Relaxed structures: amorphous In0.5Y0.5O0.91N0.39 on 4H-SiC

The learned potential PET-MAD made the insulator by melting and quenching. DFT then relaxed each cell, the stacks only partly.

A periodic stack with two interfaces, and hydrogen caps where the channel is cut (C120H24In22N20O48Si120Y22), relaxed in r2SCAN:
376
Lattice="9.2284 5.328 0 -9.2284 5.328 0 0 0 47.5107" pbc="T T T"
Si 1.545 2.652 -0.003
Si -6.191 5.344 0.033
Si -3.099 5.32 0.019
Si 6.161 5.329 0.003
Si 9.214 5.333 0.03
Si 3.081 5.335 0.35
C -3.071 1.78 0.584
C 0.006 1.783 0.633
C -4.643 4.431 0.611
C -1.545 4.436 0.625
C 1.531 4.441 0.626
C 4.618 4.422 0.614
C -3.094 7.101 0.615
C -0.024 7.102 0.576
C 3.091 7.118 0.608
C 1.522 9.748 0.63
C -1.552 9.753 0.61
C 3.062 1.78 0.659
Si -3.072 1.783 2.485
Si 0.001 1.774 2.508
Si -4.616 4.435 2.496
Si -1.542 4.439 2.502
Si 4.621 4.432 2.544
Si -6.153 7.099 2.52
Si -3.076 7.103 2.495
Si -0.007 7.112 2.482
Si 3.081 7.117 2.536
Si -1.537 9.762 2.497
Si 1.532 9.761 2.505
Si 1.532 4.437 2.551
C -1.538 0.888 3.142
C 1.538 0.888 3.142
C -6.152 3.552 3.142
C -3.076 3.552 3.142
C 0 3.552 3.142
C 3.076 3.552 3.142
C 6.152 3.552 3.142
C -4.614 6.216 3.142
C -1.538 6.216 3.142
C 1.538 6.216 3.142
C 4.614 6.216 3.142
C 0 8.88 3.142
Si -1.538 0.888 5.036
Si 1.538 0.888 5.036
Si -6.152 3.552 5.036
Si -3.076 3.552 5.036
Si 0 3.552 5.036
Si 3.076 3.552 5.036
Si 6.152 3.552 5.036
Si -4.614 6.216 5.036
Si -1.538 6.216 5.036
Si 1.538 6.216 5.036
Si 4.614 6.216 5.036
Si 0 8.88 5.036
C -3.076 1.776 5.666
C 0 1.776 5.666
C 3.076 1.776 5.666
C -7.69 4.44 5.666
C -4.614 4.44 5.666
C -1.538 4.44 5.666
C 1.538 4.44 5.666
C 4.614 4.44 5.666
C 7.69 4.44 5.666
C -3.076 7.104 5.666
C 0 7.104 5.666
C 3.076 7.104 5.666
Si -3.076 1.776 7.554
Si 0 1.776 7.554
Si 3.076 1.776 7.554
Si -7.69 4.44 7.554
Si -4.614 4.44 7.554
Si -1.538 4.44 7.554
Si 1.538 4.44 7.554
Si 4.614 4.44 7.554
Si 7.69 4.44 7.554
Si -3.076 7.104 7.554
Si 0 7.104 7.554
Si 3.076 7.104 7.554
C 0 0 8.178
C -4.614 2.664 8.178
C -1.538 2.664 8.178
C 1.538 2.664 8.178
C 4.614 2.664 8.178
C -6.152 5.328 8.178
C -3.076 5.328 8.178
C 0 5.328 8.178
C 3.076 5.328 8.178
C 6.152 5.328 8.178
C -1.538 7.992 8.178
C 1.538 7.992 8.178
Si 0 0 10.071
Si -4.614 2.664 10.071
Si -1.538 2.664 10.071
Si 1.538 2.664 10.071
Si 4.614 2.664 10.071
Si -6.152 5.328 10.071
Si -3.076 5.328 10.071
Si 0 5.328 10.071
Si 3.076 5.328 10.071
Si 6.152 5.328 10.071
Si -1.538 7.992 10.071
Si 1.538 7.992 10.071
C -3.076 1.776 10.702
C 0 1.776 10.702
C 3.076 1.776 10.702
C -7.69 4.44 10.702
C -4.614 4.44 10.702
C -1.538 4.44 10.702
C 1.538 4.44 10.702
C 4.614 4.44 10.702
C 7.69 4.44 10.702
C -3.076 7.104 10.702
C 0 7.104 10.702
C 3.076 7.104 10.702
H -3.076 1.776 11.772
H 0 1.776 11.772
H 3.076 1.776 11.772
H -7.69 4.44 11.772
H -4.614 4.44 11.772
H -1.538 4.44 11.772
H 1.538 4.44 11.772
H 4.614 4.44 11.772
H 7.69 4.44 11.772
H -3.076 7.104 11.772
H 0 7.104 11.772
H 3.076 7.104 11.772
H -3.076 1.776 15.632
H 0 1.776 15.632
H 3.076 1.776 15.632
H -7.69 4.44 15.632
H -4.614 4.44 15.632
H -1.538 4.44 15.632
H 1.538 4.44 15.632
H 4.614 4.44 15.632
H 7.69 4.44 15.632
H -3.076 7.104 15.632
H 0 7.104 15.632
H 3.076 7.104 15.632
C -3.076 1.776 16.702
C 0 1.776 16.702
C 3.076 1.776 16.702
C -7.69 4.44 16.702
C -4.614 4.44 16.702
C -1.538 4.44 16.702
C 1.538 4.44 16.702
C 4.614 4.44 16.702
C 7.69 4.44 16.702
C -3.076 7.104 16.702
C 0 7.104 16.702
C 3.076 7.104 16.702
Si 0 0 17.333
Si -4.614 2.664 17.333
Si -1.538 2.664 17.333
Si 1.538 2.664 17.333
Si 4.614 2.664 17.333
Si -6.152 5.328 17.333
Si -3.076 5.328 17.333
Si 0 5.328 17.333
Si 3.076 5.328 17.333
Si 6.152 5.328 17.333
Si -1.538 7.992 17.333
Si 1.538 7.992 17.333
C 0 0 19.227
C -4.614 2.664 19.227
C -1.538 2.664 19.227
C 1.538 2.664 19.227
C 4.614 2.664 19.227
C -6.152 5.328 19.227
C -3.076 5.328 19.227
C 0 5.328 19.227
C 3.076 5.328 19.227
C 6.152 5.328 19.227
C -1.538 7.992 19.227
C 1.538 7.992 19.227
Si -3.076 1.776 19.85
Si 0 1.776 19.85
Si 3.076 1.776 19.85
Si -7.69 4.44 19.85
Si -4.614 4.44 19.85
Si -1.538 4.44 19.85
Si 1.538 4.44 19.85
Si 4.614 4.44 19.85
Si 7.69 4.44 19.85
Si -3.076 7.104 19.85
Si 0 7.104 19.85
Si 3.076 7.104 19.85
C -3.076 1.776 21.738
C 0 1.776 21.738
C 3.076 1.776 21.738
C -7.69 4.44 21.738
C -4.614 4.44 21.738
C -1.538 4.44 21.738
C 1.538 4.44 21.738
C 4.614 4.44 21.738
C 7.69 4.44 21.738
C -3.076 7.104 21.738
C 0 7.104 21.738
C 3.076 7.104 21.738
Si -1.538 0.888 22.369
Si 1.538 0.888 22.369
Si -6.152 3.552 22.369
Si -3.076 3.552 22.369
Si 0 3.552 22.369
Si 3.076 3.552 22.369
Si 6.152 3.552 22.369
Si -4.614 6.216 22.369
Si -1.538 6.216 22.369
Si 1.538 6.216 22.369
Si 4.614 6.216 22.369
Si 0 8.88 22.369
C -1.538 0.888 24.262
C 1.538 0.888 24.262
C -6.152 3.552 24.262
C -3.076 3.552 24.262
C 0 3.552 24.262
C 3.076 3.552 24.262
C 6.152 3.552 24.262
C -4.614 6.216 24.262
C -1.538 6.216 24.262
C 1.538 6.216 24.262
C 4.614 6.216 24.262
C 0 8.88 24.262
Si 0.002 1.768 24.91
Si 3.079 1.779 24.88
Si -7.69 4.439 24.895
Si -4.618 4.441 24.875
Si -1.538 4.437 24.886
Si 4.612 4.449 24.927
Si 7.691 4.441 24.929
Si 1.543 4.452 24.909
Si -3.076 7.111 24.882
Si -0.002 7.103 24.914
Si 3.083 7.106 24.912
Si 6.152 7.101 24.908
C 3.082 1.781 26.738
C -4.616 4.448 26.732
C 0.014 1.75 26.807
C -1.552 4.424 26.764
C 4.622 4.447 26.83
C 1.545 4.46 26.788
C -3.078 7.112 26.752
C -0.005 7.085 26.819
C 3.107 7.115 26.797
C 6.16 7.093 26.801
C 1.553 9.745 26.761
C -1.534 9.754 26.839
Si -3.099 5.343 27.319
Si -4.586 2.711 27.418
Si -1.527 2.652 27.392
Si 1.561 2.682 27.355
Si -6.147 5.344 27.386
Si -0.021 5.291 27.44
Si -4.62 7.986 27.39
Si -1.555 7.97 27.449
Si 1.556 7.98 27.4
Si 6.163 5.334 27.502
Si 3.073 5.37 27.545
Si 0.044 10.605 27.509
O -1.493 2.671 29.049
O 1.606 2.719 28.98
O -6.142 5.347 28.983
O -3.154 5.385 28.951
O -4.649 7.939 29.03
O 1.591 7.922 29.04
O -4.448 2.825 29.056
O -0.137 5.194 29.067
O -1.673 7.888 29.098
O 6.185 5.385 29.158
N 0.157 10.467 29.212
N 3.078 5.449 29.254
Y 0.103 1.706 30.258
In -3.296 6.951 30.339
Y 3.072 3.503 30.365
Y -2.337 4.11 30.398
Y -7.07 4.177 30.427
Y 4.668 6.598 30.427
In -1.469 9.597 30.379
Y 0.83 6.435 30.498
O -1.542 5.906 31.435
O 0.198 8.466 31.384
O -3.312 8.734 31.456
O -4.728 5.623 31.564
N 1.665 2.282 31.713
O 3.241 7.891 31.68
O 8.159 5.834 31.799
O 2.239 5.207 31.928
O -3.163 2.757 31.959
In -6.344 6.446 32.882
Y -4.7 3.994 33.097
In -1.571 1.905 33.221
In 1.589 3.728 33.328
In -3.564 8.089 33.441
In 0.324 8.942 33.396
In 2.939 6.586 33.454
N -7.014 4.596 33.646
Y -1.177 5.813 33.61
N -0.515 3.714 33.658
N 3.66 2.833 33.953
O -3.335 5.96 33.993
N 0.889 6.946 34.098
O -1.694 8.614 34.279
N -1.876 1.36 35.23
N -4.733 3.676 35.458
In 5.221 6.995 35.451
O 1.626 4.167 35.599
Y -0.305 3.008 36
Y -7.024 4.587 36.047
In -3.335 5.138 36.033
In 0.862 6.114 36.01
Y 3.255 2.685 36.197
Y 7.334 4.48 36.196
O 1.606 1.362 36.397
N -1.245 5.302 36.38
O 0.089 9.83 36.841
O 5.528 5.623 37.053
O -4.531 6.452 37.23
O 3.516 3.756 38.041
O -2.24 8.29 38
N 1.076 6.375 38.071
In -1.144 6.503 38.249
N 0.177 2.939 38.29
N -6.751 4.428 38.327
Y 0.576 0.652 38.541
In 1.681 4.397 38.744
O -3.436 3.501 38.821
In -4.916 5.105 38.946
Y 5.564 6.541 38.981
In -4.079 8.256 38.978
In 2.084 7.899 39.174
In -1.439 3.46 39.483
O -1.6 1.061 39.784
N -1.442 5.529 40.214
O 3.773 7.01 40.187
O 5.517 4.591 40.306
N -4.816 6.784 40.385
O -7.959 6.027 40.634
N 2.074 4.46 40.837
N 0.656 8.079 40.791
In 2.36 2.335 41.283
In 0.444 5.976 41.26
Y 7.473 4.666 41.507
In -3.056 6.288 41.511
Y 4.002 5.417 41.66
In 1.571 9.625 41.807
O -2.512 8.032 42.628
O 6.164 5.657 42.887
O 1.451 2.606 43.139
O -3.13 5.025 43.172
O -6.392 5.135 43.157
O -0.067 10.092 43.178
O 0.204 5.683 43.258
O 3.664 4.63 43.676
Y 5.61 3.702 44.365
Y 1.614 4.402 44.358
Y 1.408 0.965 44.489
Y -1.567 5.957 44.497
Y -2.906 1.688 44.645
Y -4.806 4.615 44.577
In 0.025 8.8 44.835
N -4.6 2.659 45.661
N 1.623 7.782 45.713
N -1.706 7.945 45.653
O -1.46 2.643 45.833
O -0.018 0.019 45.907
O 1.568 2.729 45.889
O 4.533 2.652 45.86
O 0.016 5.208 45.876
O -3.137 5.304 45.907
O 6.103 5.285 45.869
O -6.284 5.453 45.92
Si -4.605 2.674 47.371
Si -1.583 7.983 47.387
Si 1.55 7.979 47.416
Si -1.51 2.673 47.457
Si -0.021 5.324 47.488
Si -4.646 7.947 47.465

A periodic stack with two interfaces, and hydrogen caps where the channel is cut (C120H24In22N20O48Si120Y22), relaxed in r2SCAN:
376
Lattice="9.2284 5.328 0 -9.2284 5.328 0 0 0 47.6811" pbc="T T T"
Si 6.14 5.323 0.005
Si -1.594 7.947 0.04
Si -4.616 7.981 0.023
Si -6.156 5.285 0.094
Si -3.086 5.302 0.078
C -3.069 1.776 0.589
C -0.004 1.778 0.571
C -1.51 4.443 0.631
C 1.556 4.434 0.567
C 4.614 4.434 0.615
C -6.159 7.092 0.621
C 0 7.1 0.595
C 3.079 7.1 0.594
C -1.544 9.757 0.602
C 1.519 9.75 0.645
C -4.62 4.409 0.68
C -3.11 7.094 0.689
Si -3.072 1.78 2.492
Si -0.005 1.779 2.487
Si 3.075 1.777 2.516
Si -4.615 4.43 2.535
Si -1.529 4.436 2.51
Si 1.541 4.439 2.486
Si 4.614 4.44 2.51
Si -3.083 7.1 2.545
Si 0.003 7.101 2.5
Si 3.076 7.104 2.493
Si -1.536 9.768 2.504
Si 1.53 9.762 2.521
C -1.538 0.888 3.142
C 1.538 0.888 3.142
C -6.152 3.552 3.142
C -3.076 3.552 3.142
C 0 3.552 3.142
C 3.076 3.552 3.142
C 6.152 3.552 3.142
C -4.614 6.216 3.142
C -1.538 6.216 3.142
C 1.538 6.216 3.142
C 4.614 6.216 3.142
C 0 8.88 3.142
Si -1.538 0.888 5.036
Si 1.538 0.888 5.036
Si -6.152 3.552 5.036
Si -3.076 3.552 5.036
Si 0 3.552 5.036
Si 3.076 3.552 5.036
Si 6.152 3.552 5.036
Si -4.614 6.216 5.036
Si -1.538 6.216 5.036
Si 1.538 6.216 5.036
Si 4.614 6.216 5.036
Si 0 8.88 5.036
C -3.076 1.776 5.666
C 0 1.776 5.666
C 3.076 1.776 5.666
C -7.69 4.44 5.666
C -4.614 4.44 5.666
C -1.538 4.44 5.666
C 1.538 4.44 5.666
C 4.614 4.44 5.666
C 7.69 4.44 5.666
C -3.076 7.104 5.666
C 0 7.104 5.666
C 3.076 7.104 5.666
Si -3.076 1.776 7.554
Si 0 1.776 7.554
Si 3.076 1.776 7.554
Si -7.69 4.44 7.554
Si -4.614 4.44 7.554
Si -1.538 4.44 7.554
Si 1.538 4.44 7.554
Si 4.614 4.44 7.554
Si 7.69 4.44 7.554
Si -3.076 7.104 7.554
Si 0 7.104 7.554
Si 3.076 7.104 7.554
C 0 0 8.178
C -4.614 2.664 8.178
C -1.538 2.664 8.178
C 1.538 2.664 8.178
C 4.614 2.664 8.178
C -6.152 5.328 8.178
C -3.076 5.328 8.178
C 0 5.328 8.178
C 3.076 5.328 8.178
C 6.152 5.328 8.178
C -1.538 7.992 8.178
C 1.538 7.992 8.178
Si 0 0 10.071
Si -4.614 2.664 10.071
Si -1.538 2.664 10.071
Si 1.538 2.664 10.071
Si 4.614 2.664 10.071
Si -6.152 5.328 10.071
Si -3.076 5.328 10.071
Si 0 5.328 10.071
Si 3.076 5.328 10.071
Si 6.152 5.328 10.071
Si -1.538 7.992 10.071
Si 1.538 7.992 10.071
C -3.076 1.776 10.702
C 0 1.776 10.702
C 3.076 1.776 10.702
C -7.69 4.44 10.702
C -4.614 4.44 10.702
C -1.538 4.44 10.702
C 1.538 4.44 10.702
C 4.614 4.44 10.702
C 7.69 4.44 10.702
C -3.076 7.104 10.702
C 0 7.104 10.702
C 3.076 7.104 10.702
H -3.076 1.776 11.772
H 0 1.776 11.772
H 3.076 1.776 11.772
H -7.69 4.44 11.772
H -4.614 4.44 11.772
H -1.538 4.44 11.772
H 1.538 4.44 11.772
H 4.614 4.44 11.772
H 7.69 4.44 11.772
H -3.076 7.104 11.772
H 0 7.104 11.772
H 3.076 7.104 11.772
H -3.076 1.776 15.632
H 0 1.776 15.632
H 3.076 1.776 15.632
H -7.69 4.44 15.632
H -4.614 4.44 15.632
H -1.538 4.44 15.632
H 1.538 4.44 15.632
H 4.614 4.44 15.632
H 7.69 4.44 15.632
H -3.076 7.104 15.632
H 0 7.104 15.632
H 3.076 7.104 15.632
C -3.076 1.776 16.702
C 0 1.776 16.702
C 3.076 1.776 16.702
C -7.69 4.44 16.702
C -4.614 4.44 16.702
C -1.538 4.44 16.702
C 1.538 4.44 16.702
C 4.614 4.44 16.702
C 7.69 4.44 16.702
C -3.076 7.104 16.702
C 0 7.104 16.702
C 3.076 7.104 16.702
Si 0 0 17.333
Si -4.614 2.664 17.333
Si -1.538 2.664 17.333
Si 1.538 2.664 17.333
Si 4.614 2.664 17.333
Si -6.152 5.328 17.333
Si -3.076 5.328 17.333
Si 0 5.328 17.333
Si 3.076 5.328 17.333
Si 6.152 5.328 17.333
Si -1.538 7.992 17.333
Si 1.538 7.992 17.333
C 0 0 19.227
C -4.614 2.664 19.227
C -1.538 2.664 19.227
C 1.538 2.664 19.227
C 4.614 2.664 19.227
C -6.152 5.328 19.227
C -3.076 5.328 19.227
C 0 5.328 19.227
C 3.076 5.328 19.227
C 6.152 5.328 19.227
C -1.538 7.992 19.227
C 1.538 7.992 19.227
Si -3.076 1.776 19.85
Si 0 1.776 19.85
Si 3.076 1.776 19.85
Si -7.69 4.44 19.85
Si -4.614 4.44 19.85
Si -1.538 4.44 19.85
Si 1.538 4.44 19.85
Si 4.614 4.44 19.85
Si 7.69 4.44 19.85
Si -3.076 7.104 19.85
Si 0 7.104 19.85
Si 3.076 7.104 19.85
C -3.076 1.776 21.738
C 0 1.776 21.738
C 3.076 1.776 21.738
C -7.69 4.44 21.738
C -4.614 4.44 21.738
C -1.538 4.44 21.738
C 1.538 4.44 21.738
C 4.614 4.44 21.738
C 7.69 4.44 21.738
C -3.076 7.104 21.738
C 0 7.104 21.738
C 3.076 7.104 21.738
Si -1.538 0.888 22.369
Si 1.538 0.888 22.369
Si -6.152 3.552 22.369
Si -3.076 3.552 22.369
Si 0 3.552 22.369
Si 3.076 3.552 22.369
Si 6.152 3.552 22.369
Si -4.614 6.216 22.369
Si -1.538 6.216 22.369
Si 1.538 6.216 22.369
Si 4.614 6.216 22.369
Si 0 8.88 22.369
C -1.538 0.888 24.262
C 1.538 0.888 24.262
C -6.152 3.552 24.262
C -3.076 3.552 24.262
C 0 3.552 24.262
C 3.076 3.552 24.262
C 6.152 3.552 24.262
C -4.614 6.216 24.262
C -1.538 6.216 24.262
C 1.538 6.216 24.262
C 4.614 6.216 24.262
C 0 8.88 24.262
Si -3.065 1.776 24.899
Si -0.006 1.779 24.909
Si 3.078 1.779 24.926
Si -4.62 4.439 24.909
Si -1.536 4.447 24.917
Si 1.532 4.441 24.919
Si 4.614 4.441 24.898
Si -7.688 4.45 24.893
Si -3.083 7.115 24.922
Si 0 7.098 24.891
Si 3.085 7.11 24.863
Si -1.537 9.762 24.886
C 3.083 7.118 26.71
C -1.536 9.736 26.749
C -3.03 1.763 26.78
C -0.017 1.778 26.799
C 3.076 1.786 26.832
C -4.625 4.432 26.8
C 1.521 4.437 26.828
C -7.696 4.458 26.769
C -1.542 4.466 26.818
C 4.611 4.462 26.77
C -3.091 7.13 26.827
C 0.012 7.087 26.769
Si 1.556 8.003 27.307
Si 1.509 2.649 27.445
Si -3.104 5.348 27.42
Si 6.173 5.303 27.383
Si 9.195 5.314 27.407
Si 3.088 5.38 27.382
Si 4.656 7.95 27.411
Si -1.505 7.978 27.418
Si -1.531 2.702 27.465
Si 4.59 2.737 27.525
Si -6.163 5.334 27.472
Si -0.006 5.347 27.507
O 1.606 7.973 28.93
O 6.278 5.186 29.01
O 9.113 5.285 29.018
O 3.05 5.483 28.982
O 1.433 2.604 29.099
O -1.552 2.829 29.115
O -3.176 5.389 29.057
N 4.756 7.73 29.094
O -1.368 7.915 29.066
N 4.542 2.915 29.248
N -6.248 5.309 29.213
O -0.074 5.409 29.174
In 3.285 8.713 30.048
In -4.795 6.411 30.242
Y 2.553 4.008 30.318
Y 6.417 6.867 30.391
Y -2.828 8.783 30.407
Y 1.126 0.739 30.48
Y 0.385 7.31 30.482
Y -1.835 4.675 30.572
O 1.747 9.059 31.426
O 2.728 2.031 31.53
O -3.296 3.377 31.518
O 1.584 5.633 31.643
O -3.176 6.562 31.627
O -0.69 1.35 31.765
O 5.961 5.152 31.874
O -1.041 8.388 31.946
N -1.19 4.826 33.029
In 7.89 4.978 32.967
In -0.873 2.69 33.487
Y -3.852 4.067 33.485
Y -1.943 7.007 33.522
O 3.912 7.688 33.5
In 2.833 1.921 33.602
Y 0.988 5.146 33.604
Y 1.96 8.839 33.561
Y 4.839 5.775 33.721
O 3.877 3.759 34.026
N -5.801 5.248 33.983
O 0.417 10.272 34.15
N -2.204 1.341 34.424
N 1.083 2.952 34.391
O 0.705 7.092 34.56
O -2.203 9.12 34.594
O -3.492 6.626 35.055
Y 5.306 3.328 35.746
O -3.696 3.771 35.732
Y 8.576 5.274 35.968
In -4.996 5.392 35.958
O 4.61 5.605 36.041
In -3.221 1.9 36.274
In 1.29 3.134 36.441
In 1.043 7.207 36.658
O 0.582 5.137 37.134
O -0.313 8.786 37.178
O 0.48 1.409 37.41
N 6.872 5.94 37.728
O 2.833 3.552 37.793
N -5.84 5.536 37.862
N 5.686 3.308 38.02
In 3.006 8.713 38.153
Y 4.544 5.338 38.314
In -4.941 7.318 38.694
O 4.654 7.614 38.828
In -1.244 1.883 38.873
Y -1.555 9.066 38.903
In 1.266 4.577 39.071
Y -7.644 6.056 39.44
N 0.213 2.947 39.88
O 2.018 9.238 39.971
O 8.63 5.476 40.128
N 2.566 5.79 40.174
N 3.194 2.159 40.503
O -0.889 7.744 40.509
O 5.4 5.234 40.676
Y 4.759 7.357 40.99
Y 1.369 7.561 41.248
In 3.497 4.253 41.358
O -2.382 2.249 41.63
In 7.379 5.502 41.833
In -0.339 2.904 41.89
In -5.162 6.717 42.246
In -1.823 7.565 42.355
O 3.266 7.635 42.541
N -3.204 6.208 43.099
O 0.211 7.541 43.096
O -0.181 1.239 43.205
O 0.128 4.36 43.201
N 3.553 3.521 43.321
N 7.073 4.267 43.495
N -6.114 5.413 43.597
In 5.154 4.109 44.593
Y -1.568 4.763 44.644
Y 3.197 8.548 44.593
Y 1.799 4.394 44.669
In -7.69 6.191 44.752
In -1.58 0.992 44.928
Y -0.323 8.616 44.886
In -4.523 6.119 44.986
N -1.564 2.849 45.846
N 0.012 10.606 45.898
O 1.6 2.642 45.96
O -4.627 2.686 46.006
O 0.091 5.33 45.971
O 3.195 5.325 45.981
O 6.1 5.323 46.023
O -4.635 7.969 46.039
O 1.544 8.04 45.987
O -6.181 5.202 46.143
N -3.06 5.268 46.089
O -1.752 7.843 46.106
Si 1.544 2.65 47.644
Si -4.605 2.663 47.63
Si -1.552 2.708 47.578
Si 0.013 5.332 47.631
Si 3.108 5.34 47.62
Si 0.005 10.646 47.641
Si 1.546 7.988 47.658
